Relaxed structures: amorphous Nb0.7Ti0.3O2.35 on GaN

The learned potential PET-MAD made the insulator by melting and quenching. DFT then relaxed each cell, the stacks only partly.

A periodic stack with two interfaces, and hydrogen caps where the channel is cut (Ga120H18N120Nb22O82Ti9), relaxed in r2SCAN:
371
Lattice="9.5674 5.5237 0 -9.5674 5.5237 0 0 0 50.3651" pbc="T T T"
Ga -1.606 2.794 0.04
Ga -0.006 5.502 0.019
Ga -6.413 5.555 0
Ga -4.771 8.226 0.03
Ga 1.557 2.771 0.069
Ga 3.179 5.448 0.11
Ga -3.148 5.563 0.063
Ga 1.589 8.278 0.086
N -4.791 4.602 0.536
N 4.834 4.582 0.579
N -0.018 7.356 0.612
N 6.383 7.351 0.629
N -1.562 10.129 0.62
N 1.567 10.131 0.623
N -0.032 1.839 0.655
N 3.165 1.859 0.67
N -1.588 4.615 0.716
N 1.572 4.593 0.708
N 3.215 7.339 0.651
N -3.162 7.383 0.717
Ga -0.008 1.837 2.596
Ga 3.187 1.847 2.607
Ga -7.984 4.61 2.584
Ga -4.785 4.601 2.562
Ga -1.591 4.604 2.624
Ga 1.586 4.601 2.631
Ga 4.802 4.599 2.57
Ga -3.181 7.371 2.623
Ga -0.012 7.362 2.584
Ga 3.197 7.364 2.602
Ga 6.379 7.36 2.581
Ga -1.587 10.129 2.57
N 0 0 3.237
N -4.784 2.762 3.237
N -1.595 2.762 3.237
N 1.595 2.762 3.237
N 4.784 2.762 3.237
N -6.378 5.524 3.237
N -3.189 5.524 3.237
N 0 5.524 3.237
N 3.189 5.524 3.237
N 6.378 5.524 3.237
N -1.595 8.286 3.237
N 1.595 8.286 3.237
Ga 0 0 5.194
Ga -4.784 2.762 5.194
Ga -1.595 2.762 5.194
Ga 1.595 2.762 5.194
Ga 4.784 2.762 5.194
Ga -6.378 5.524 5.194
Ga -3.189 5.524 5.194
Ga 0 5.524 5.194
Ga 3.189 5.524 5.194
Ga 6.378 5.524 5.194
Ga -1.595 8.286 5.194
Ga 1.595 8.286 5.194
N -3.189 1.841 5.835
N 0 1.841 5.835
N 3.189 1.841 5.835
N -7.973 4.603 5.835
N -4.784 4.603 5.835
N -1.595 4.603 5.835
N 1.595 4.603 5.835
N 4.784 4.603 5.835
N 7.973 4.603 5.835
N -3.189 7.365 5.835
N 0 7.365 5.835
N 3.189 7.365 5.835
Ga -3.189 1.841 7.792
Ga 0 1.841 7.792
Ga 3.189 1.841 7.792
Ga -7.973 4.603 7.792
Ga -4.784 4.603 7.792
Ga -1.595 4.603 7.792
Ga 1.595 4.603 7.792
Ga 4.784 4.603 7.792
Ga 7.973 4.603 7.792
Ga -3.189 7.365 7.792
Ga 0 7.365 7.792
Ga 3.189 7.365 7.792
N 0 0 8.432
N -4.784 2.762 8.432
N -1.595 2.762 8.432
N 1.595 2.762 8.432
N 4.784 2.762 8.432
N -6.378 5.524 8.432
N -3.189 5.524 8.432
N 0 5.524 8.432
N 3.189 5.524 8.432
N 6.378 5.524 8.432
N -1.595 8.286 8.432
N 1.595 8.286 8.432
Ga 0 0 10.389
Ga -4.784 2.762 10.389
Ga -1.595 2.762 10.389
Ga 1.595 2.762 10.389
Ga 4.784 2.762 10.389
Ga -6.378 5.524 10.389
Ga -3.189 5.524 10.389
Ga 0 5.524 10.389
Ga 3.189 5.524 10.389
Ga 6.378 5.524 10.389
Ga -1.595 8.286 10.389
Ga 1.595 8.286 10.389
N -3.189 1.841 11.029
N 0 1.841 11.029
N 3.189 1.841 11.029
N -7.973 4.603 11.029
N -4.784 4.603 11.029
N -1.595 4.603 11.029
N 1.595 4.603 11.029
N 4.784 4.603 11.029
N 7.973 4.603 11.029
N -3.189 7.365 11.029
N 0 7.365 11.029
N 3.189 7.365 11.029
H -3.189 1.841 12.049
H 0 1.841 12.049
H 3.189 1.841 12.049
H -7.973 4.603 12.049
H -1.595 4.603 12.049
H 4.784 4.603 12.049
H -3.189 7.365 12.049
H 0 7.365 12.049
H 3.189 7.365 12.049
H -3.189 1.841 16.009
H 0 1.841 16.009
H 3.189 1.841 16.009
H -7.973 4.603 16.009
H -1.595 4.603 16.009
H 4.784 4.603 16.009
H -3.189 7.365 16.009
H 0 7.365 16.009
H 3.189 7.365 16.009
N -3.189 1.841 17.029
N 0 1.841 17.029
N 3.189 1.841 17.029
N -7.973 4.603 17.029
N -4.784 4.603 17.029
N -1.595 4.603 17.029
N 1.595 4.603 17.029
N 4.784 4.603 17.029
N 7.973 4.603 17.029
N -3.189 7.365 17.029
N 0 7.365 17.029
N 3.189 7.365 17.029
Ga 0 0 17.669
Ga -4.784 2.762 17.669
Ga -1.595 2.762 17.669
Ga 1.595 2.762 17.669
Ga 4.784 2.762 17.669
Ga -6.378 5.524 17.669
Ga -3.189 5.524 17.669
Ga 0 5.524 17.669
Ga 3.189 5.524 17.669
Ga 6.378 5.524 17.669
Ga -1.595 8.286 17.669
Ga 1.595 8.286 17.669
N 0 0 19.626
N -4.784 2.762 19.626
N -1.595 2.762 19.626
N 1.595 2.762 19.626
N 4.784 2.762 19.626
N -6.378 5.524 19.626
N -3.189 5.524 19.626
N 0 5.524 19.626
N 3.189 5.524 19.626
N 6.378 5.524 19.626
N -1.595 8.286 19.626
N 1.595 8.286 19.626
Ga -3.189 1.841 20.266
Ga 0 1.841 20.266
Ga 3.189 1.841 20.266
Ga -7.973 4.603 20.266
Ga -4.784 4.603 20.266
Ga -1.595 4.603 20.266
Ga 1.595 4.603 20.266
Ga 4.784 4.603 20.266
Ga 7.973 4.603 20.266
Ga -3.189 7.365 20.266
Ga 0 7.365 20.266
Ga 3.189 7.365 20.266
N -3.189 1.841 22.223
N 0 1.841 22.223
N 3.189 1.841 22.223
N -7.973 4.603 22.223
N -4.784 4.603 22.223
N -1.595 4.603 22.223
N 1.595 4.603 22.223
N 4.784 4.603 22.223
N 7.973 4.603 22.223
N -3.189 7.365 22.223
N 0 7.365 22.223
N 3.189 7.365 22.223
Ga 0 0 22.863
Ga -4.784 2.762 22.863
Ga -1.595 2.762 22.863
Ga 1.595 2.762 22.863
Ga 4.784 2.762 22.863
Ga -6.378 5.524 22.863
Ga -3.189 5.524 22.863
Ga 0 5.524 22.863
Ga 3.189 5.524 22.863
Ga 6.378 5.524 22.863
Ga -1.595 8.286 22.863
Ga 1.595 8.286 22.863
N 0 0 24.82
N -4.784 2.762 24.82
N -1.595 2.762 24.82
N 1.595 2.762 24.82
N 4.784 2.762 24.82
N -6.378 5.524 24.82
N -3.189 5.524 24.82
N 0 5.524 24.82
N 3.189 5.524 24.82
N 6.378 5.524 24.82
N -1.595 8.286 24.82
N 1.595 8.286 24.82
Ga 0.006 1.839 25.447
Ga 7.976 4.608 25.447
Ga 3.193 1.853 25.477
Ga -7.976 4.61 25.471
Ga -4.784 4.598 25.494
Ga -1.586 4.611 25.452
Ga 1.584 4.601 25.463
Ga 4.776 4.593 25.468
Ga -3.203 7.37 25.47
Ga 0.011 7.354 25.458
Ga 3.19 7.373 25.494
Ga 6.376 7.361 25.468
N 0.008 1.839 27.376
N 3.196 1.873 27.416
N -7.979 4.64 27.417
N -1.582 4.619 27.379
N 1.562 4.595 27.392
N 4.75 4.588 27.408
N 0.033 7.338 27.389
N 6.385 7.342 27.422
N -3.223 7.378 27.426
N -1.587 10.126 27.378
N -4.779 4.587 27.482
N 3.194 7.393 27.477
Ga -1.584 8.261 27.939
Ga -0.022 0.033 28.037
Ga -1.581 2.775 27.964
Ga 1.58 2.766 28.048
Ga -3.168 5.531 28.032
Ga 3.157 5.518 28.006
Ga 6.37 5.485 28.014
Ga -6.382 5.553 28.041
Ga 0 5.521 28.098
Ga 1.578 8.317 28.076
Ga 4.818 8.26 28.136
Ga 4.769 2.77 28.154
O -1.375 8.224 29.74
O -1.389 2.819 29.775
O 6.168 5.082 29.782
O 2.841 5.412 29.805
O -2.807 5.566 29.822
O -6.413 5.886 29.845
O 1.481 2.735 29.907
O 9.301 5.633 29.934
O 1.306 8.684 29.861
O 0.041 5.425 29.982
O 5.087 8.05 29.972
O 4.66 2.748 30.06
Nb -0.237 9.308 30.708
Nb 1.733 4.791 31.139
Nb -6.648 7.198 31.124
Nb -0.397 1.995 31.178
Nb -1.659 5.135 31.184
Nb 5.55 4.138 31.265
Nb -3.813 2.263 31.664
O -2.143 9.509 31.739
O 3.011 3.544 31.81
O 1.196 1.189 31.919
O -0.074 3.796 31.89
O -1.947 1.44 32.016
O -2.908 3.898 31.99
O 4.972 5.769 32.015
O -1.688 6.576 32.256
O 2.084 6.053 32.416
O 0.031 8.864 32.471
O -5.864 6.407 32.644
O 4.372 8.061 32.835
O -3.938 8.748 33.094
Nb -1.727 8.404 33.457
Nb 3.61 6.395 33.777
O 3.601 4.583 34.197
Nb -6.727 6.1 34.362
O 7.402 4.278 34.538
Ti 5.432 4.405 34.633
O -7.767 4.536 34.575
O 5.344 6.231 34.653
O -0.285 7.87 34.702
O 1.885 1.914 34.785
O -2.684 7.031 34.77
O 2.552 7.249 35.044
Ti 1.229 8.501 35.321
O -5.307 6.053 35.677
O 5.275 3.336 36.185
Nb -3.805 7.082 36.163
O 0.997 8.809 37.116
O -2.996 6.577 37.782
O 1.519 6.606 38.87
Nb 0.813 8.16 38.867
O -1.026 7.98 39.328
Nb -2.629 6.948 39.67
O -3.925 7.961 40.086
O 1.826 9.311 40.098
O -2.934 5.023 40.198
O 4.122 8.237 41.547
O -1.86 6.87 41.747
O 1.013 7.311 41.71
O -0.478 4.556 41.778
Nb 2.342 8.724 41.798
Nb -2.554 4.409 41.896
O -2.848 2.579 42.176
Nb -0.333 6.226 42.515
O -4.071 4.923 42.836
O -7.659 4.536 42.984
Ti 5.134 7.67 43.053
O 3.013 7.567 43.63
O 5.507 6.026 43.708
O -1.838 5.15 43.794
O 2.133 1.573 43.908
O 0.366 6.623 44.266
O 4.011 3.821 44.36
O -4.151 3.18 44.623
Ti -8.074 5.529 44.704
Nb -3.449 5.183 44.795
O -4.682 6.518 44.777
Ti 3.412 2.223 44.979
Nb 1.815 7.546 45.037
Nb 5.434 4.807 45.249
O 1.081 9.179 45.298
O 7.314 4.742 45.777
O 0.248 0.686 45.969
O -6.849 5.856 46.001
O -2.382 6.336 46.184
O 3.428 8.096 46.242
O -4.122 8.608 46.285
O -2.454 1.792 46.385
Ti -4.075 2.527 46.427
O 2.292 2.849 46.428
O -0.237 4.11 46.402
O 4.725 5.968 46.446
O 1.863 6.08 46.459
O -3.448 4.234 46.647
Ti 7.943 5.843 47.097
Ti 1.243 4.384 47.289
Nb 1.578 1.169 47.443
Nb -3.126 7.561 47.519
Ti -1.664 4.605 47.601
Nb 3.072 7.026 47.816
O -0.021 0.346 48.419
O 0.013 5.256 48.544
O 6.85 5.585 48.485
O 4.739 7.835 48.461
O -1.787 8.411 48.476
O 1.311 2.807 48.592
O -1.804 3.18 48.62
O 2.934 5.292 48.628
O -6.882 5.815 48.603
O 1.803 8.054 48.628
O -2.703 5.818 48.661
O -4.613 7.666 48.662
Ga -0.016 0.031 50.285
Ga 6.437 5.526 50.272
Ga 4.816 8.25 50.324
Ga -1.607 8.299 50.345

A periodic stack with two interfaces, and hydrogen caps where the channel is cut (Ga120H18N120Nb22O82Ti9), relaxed in r2SCAN:
371
Lattice="9.5674 5.5237 0 -9.5674 5.5237 0 0 0 48.9378" pbc="T T T"
Ga 4.743 2.751 0.04
Ga 9.548 5.521 0.02
Ga -1.573 8.279 0.029
Ga 1.61 8.274 0.017
Ga -3.195 5.52 0.331
N -3.158 1.831 0.562
N 0.001 1.842 0.644
N 3.165 1.83 0.623
N -1.578 4.619 0.641
N 4.769 4.604 0.621
N 7.951 4.592 0.649
N -0.001 7.356 0.631
N -4.79 4.604 0.681
N 1.591 4.617 0.68
N -3.196 7.373 0.671
N 3.209 7.361 0.673
N 1.566 10.115 0.654
Ga -3.182 1.837 2.55
Ga 0.003 1.842 2.58
Ga 3.179 1.84 2.58
Ga -4.802 4.594 2.63
Ga -1.571 4.596 2.613
Ga 1.598 4.607 2.592
Ga 4.779 4.613 2.575
Ga 7.969 4.607 2.587
Ga -3.189 7.383 2.635
Ga 0.004 7.361 2.58
Ga 3.189 7.36 2.592
Ga 1.586 10.123 2.588
N 0 0 3.237
N -4.784 2.762 3.237
N -1.595 2.762 3.237
N 1.595 2.762 3.237
N 4.784 2.762 3.237
N -6.378 5.524 3.237
N -3.189 5.524 3.237
N 0 5.524 3.237
N 3.189 5.524 3.237
N 6.378 5.524 3.237
N -1.595 8.286 3.237
N 1.595 8.286 3.237
Ga 0 0 5.194
Ga -4.784 2.762 5.194
Ga -1.595 2.762 5.194
Ga 1.595 2.762 5.194
Ga 4.784 2.762 5.194
Ga -6.378 5.524 5.194
Ga -3.189 5.524 5.194
Ga 0 5.524 5.194
Ga 3.189 5.524 5.194
Ga 6.378 5.524 5.194
Ga -1.595 8.286 5.194
Ga 1.595 8.286 5.194
N -3.189 1.841 5.835
N 0 1.841 5.835
N 3.189 1.841 5.835
N -7.973 4.603 5.835
N -4.784 4.603 5.835
N -1.595 4.603 5.835
N 1.595 4.603 5.835
N 4.784 4.603 5.835
N 7.973 4.603 5.835
N -3.189 7.365 5.835
N 0 7.365 5.835
N 3.189 7.365 5.835
Ga -3.189 1.841 7.792
Ga 0 1.841 7.792
Ga 3.189 1.841 7.792
Ga -7.973 4.603 7.792
Ga -4.784 4.603 7.792
Ga -1.595 4.603 7.792
Ga 1.595 4.603 7.792
Ga 4.784 4.603 7.792
Ga 7.973 4.603 7.792
Ga -3.189 7.365 7.792
Ga 0 7.365 7.792
Ga 3.189 7.365 7.792
N 0 0 8.432
N -4.784 2.762 8.432
N -1.595 2.762 8.432
N 1.595 2.762 8.432
N 4.784 2.762 8.432
N -6.378 5.524 8.432
N -3.189 5.524 8.432
N 0 5.524 8.432
N 3.189 5.524 8.432
N 6.378 5.524 8.432
N -1.595 8.286 8.432
N 1.595 8.286 8.432
Ga 0 0 10.389
Ga -4.784 2.762 10.389
Ga -1.595 2.762 10.389
Ga 1.595 2.762 10.389
Ga 4.784 2.762 10.389
Ga -6.378 5.524 10.389
Ga -3.189 5.524 10.389
Ga 0 5.524 10.389
Ga 3.189 5.524 10.389
Ga 6.378 5.524 10.389
Ga -1.595 8.286 10.389
Ga 1.595 8.286 10.389
N -3.189 1.841 11.029
N 0 1.841 11.029
N 3.189 1.841 11.029
N -7.973 4.603 11.029
N -4.784 4.603 11.029
N -1.595 4.603 11.029
N 1.595 4.603 11.029
N 4.784 4.603 11.029
N 7.973 4.603 11.029
N -3.189 7.365 11.029
N 0 7.365 11.029
N 3.189 7.365 11.029
H -3.189 1.841 12.049
H 0 1.841 12.049
H 3.189 1.841 12.049
H -7.973 4.603 12.049
H -1.595 4.603 12.049
H 4.784 4.603 12.049
H -3.189 7.365 12.049
H 0 7.365 12.049
H 3.189 7.365 12.049
H -3.189 1.841 16.009
H 0 1.841 16.009
H 3.189 1.841 16.009
H -7.973 4.603 16.009
H -1.595 4.603 16.009
H 4.784 4.603 16.009
H -3.189 7.365 16.009
H 0 7.365 16.009
H 3.189 7.365 16.009
N -3.189 1.841 17.029
N 0 1.841 17.029
N 3.189 1.841 17.029
N -7.973 4.603 17.029
N -4.784 4.603 17.029
N -1.595 4.603 17.029
N 1.595 4.603 17.029
N 4.784 4.603 17.029
N 7.973 4.603 17.029
N -3.189 7.365 17.029
N 0 7.365 17.029
N 3.189 7.365 17.029
Ga 0 0 17.669
Ga -4.784 2.762 17.669
Ga -1.595 2.762 17.669
Ga 1.595 2.762 17.669
Ga 4.784 2.762 17.669
Ga -6.378 5.524 17.669
Ga -3.189 5.524 17.669
Ga 0 5.524 17.669
Ga 3.189 5.524 17.669
Ga 6.378 5.524 17.669
Ga -1.595 8.286 17.669
Ga 1.595 8.286 17.669
N 0 0 19.626
N -4.784 2.762 19.626
N -1.595 2.762 19.626
N 1.595 2.762 19.626
N 4.784 2.762 19.626
N -6.378 5.524 19.626
N -3.189 5.524 19.626
N 0 5.524 19.626
N 3.189 5.524 19.626
N 6.378 5.524 19.626
N -1.595 8.286 19.626
N 1.595 8.286 19.626
Ga -3.189 1.841 20.266
Ga 0 1.841 20.266
Ga 3.189 1.841 20.266
Ga -7.973 4.603 20.266
Ga -4.784 4.603 20.266
Ga -1.595 4.603 20.266
Ga 1.595 4.603 20.266
Ga 4.784 4.603 20.266
Ga 7.973 4.603 20.266
Ga -3.189 7.365 20.266
Ga 0 7.365 20.266
Ga 3.189 7.365 20.266
N -3.189 1.841 22.223
N 0 1.841 22.223
N 3.189 1.841 22.223
N -7.973 4.603 22.223
N -4.784 4.603 22.223
N -1.595 4.603 22.223
N 1.595 4.603 22.223
N 4.784 4.603 22.223
N 7.973 4.603 22.223
N -3.189 7.365 22.223
N 0 7.365 22.223
N 3.189 7.365 22.223
Ga 0 0 22.863
Ga -4.784 2.762 22.863
Ga -1.595 2.762 22.863
Ga 1.595 2.762 22.863
Ga 4.784 2.762 22.863
Ga -6.378 5.524 22.863
Ga -3.189 5.524 22.863
Ga 0 5.524 22.863
Ga 3.189 5.524 22.863
Ga 6.378 5.524 22.863
Ga -1.595 8.286 22.863
Ga 1.595 8.286 22.863
N 0 0 24.82
N -4.784 2.762 24.82
N -1.595 2.762 24.82
N 1.595 2.762 24.82
N 4.784 2.762 24.82
N -6.378 5.524 24.82
N -3.189 5.524 24.82
N 0 5.524 24.82
N 3.189 5.524 24.82
N 6.378 5.524 24.82
N -1.595 8.286 24.82
N 1.595 8.286 24.82
Ga 3.176 1.834 25.417
Ga -3.17 7.352 25.444
Ga -3.183 1.844 25.489
Ga -0.004 1.838 25.47
Ga -4.777 4.601 25.45
Ga -1.591 4.599 25.506
Ga 1.59 4.607 25.474
Ga 4.794 4.632 25.468
Ga 7.97 4.616 25.466
Ga 0.008 7.36 25.458
Ga 3.186 7.375 25.468
Ga 1.58 10.117 25.469
N 0.018 1.839 27.4
N -3.179 1.855 27.427
N -4.771 4.611 27.366
N 1.602 4.607 27.416
N 7.959 4.634 27.38
N -6.369 7.362 27.376
N -3.172 7.361 27.439
N 0.007 7.351 27.374
N 3.19 7.374 27.409
N 1.568 10.105 27.413
N -1.591 4.607 27.481
N 4.815 4.631 27.497
Ga -4.778 8.287 27.767
Ga -4.775 2.761 28.016
Ga 1.589 2.763 28.026
Ga -6.396 5.502 27.955
Ga -1.557 8.318 27.991
Ga -0.014 0.011 28.067
Ga -1.573 2.75 28.124
Ga -3.194 5.512 28.109
Ga 0.004 5.54 28.095
Ga 3.181 5.543 28.056
Ga 1.587 8.259 28.081
Ga 6.445 5.571 28.189
O 1.866 2.684 29.809
O -4.82 2.983 29.846
O -6.364 5.378 29.772
O -1.324 8.48 29.764
O -1.345 2.524 29.904
O -3.47 5.512 29.937
O 0.189 5.667 29.917
O 3.125 5.752 29.885
O 1.428 8.118 29.934
O -0.106 10.981 29.906
O 6.714 5.801 29.976
Nb -4.947 4.62 30.664
Nb 0.001 9.2 30.862
Ti -1.556 1.077 30.952
Nb 1.677 6.077 30.965
Nb 1.829 2.565 31.646
O 1.672 4.447 31.941
O -6.054 7.13 31.871
O 0.352 1.67 32.038
O 1.616 9.904 31.983
O 8.378 4.875 32.136
O -0.483 8.074 32.281
O -2.349 1.938 32.518
O -5.236 4.245 32.482
O 2.012 7.03 32.583
Ti -6.89 4.112 33.349
O -3.75 6.517 33.273
Ti -5.43 7.069 33.559
Nb -0.912 9.365 33.727
O 4.622 3.35 33.875
O 2.265 2.599 33.996
Nb -2.111 2.677 34.189
O -2.606 4.447 34.32
O -6.78 5.706 34.272
O 0.965 8.796 34.254
O 6.977 4.635 34.53
Nb 1.918 7.168 34.57
O -1.627 7.783 34.636
O 3.422 8.137 34.602
O -0.361 2.643 34.717
O 1.961 5.237 34.655
O -0.156 10.886 34.653
Nb -2.766 6.314 34.941
Nb 1.05 1.252 34.959
Nb 3.334 4.028 35.034
O 6.562 7.228 35.507
O 4.501 5.406 35.831
O -4.252 6.783 35.862
Nb 6.359 5.372 36.049
O 0.963 7.069 36.293
O -1.493 5.764 36.41
O 1.275 1.217 36.642
O 3.336 3.001 36.551
O 6.253 3.621 37.111
O 7.597 5.724 37.563
Nb -0.278 6.536 37.578
Ti -4.717 8.09 37.592
O -0.692 8.289 38.17
O 1.098 5.7 38.608
O -4.247 6.56 38.591
Nb -1.556 9.876 38.784
O 4.259 3.503 39.013
O -1.556 5.705 39.075
O -3.991 3.837 39.823
O 6.651 3.863 39.811
Nb -3.218 5.593 39.759
O 3.349 7.459 39.776
O -0.452 10.559 40.136
Nb 2.085 6.194 40.171
Ti 4.843 4.297 40.562
O 5.528 6.118 40.68
O 3.076 4.862 40.953
Nb 5.09 7.892 40.986
O -3.194 6.49 41.379
O 0.874 6.694 41.438
O 5.179 3.261 41.976
O -0.384 1.503 42.116
O -3.022 2.814 42.097
O -1.523 9.133 42.118
Nb -0.262 10.706 42.105
O -0.416 4.506 42.174
O 3.693 8.132 42.236
O 1.451 10.148 42.392
Ti -1.256 3.072 42.749
Nb -2.769 7.956 42.696
Ti 0.123 6.101 43.179
O -1.577 6.655 43.474
Nb 2.495 8.785 43.575
O 0.907 7.692 43.731
O 8.701 5.245 44.038
O -3.281 8.618 44.435
O -1.188 3.366 44.495
O -5.667 4.14 44.5
O 0.927 5.199 44.732
O 2.952 7.469 45.03
O 0.813 1.901 45.057
O 1.572 9.906 45.099
Nb -9.234 5.7 45.406
Nb 0.122 3.67 45.978
Ti 1.816 6.449 46.117
Ti -6.223 3.67 46.234
Nb -3.24 8.992 46.288
O 6.309 5.158 47.037
O 0.189 5.525 47.047
O -4.864 2.95 47.141
O 1.471 3.066 47.142
O -1.263 3.161 47.119
O 9.293 5.546 47.147
O 2.992 5.592 47.095
O 1.747 8.088 47.137
O -4.634 8.168 47.139
O -1.796 8.217 47.121
O -6.476 5.221 47.159
Ga -1.559 2.773 48.881
Ga 1.581 2.791 48.928
Ga -6.405 5.509 48.926
Ga 0.032 5.525 48.876
Ga 3.168 5.529 48.923
Ga 6.373 5.502 48.876
Ga 4.787 8.277 48.925
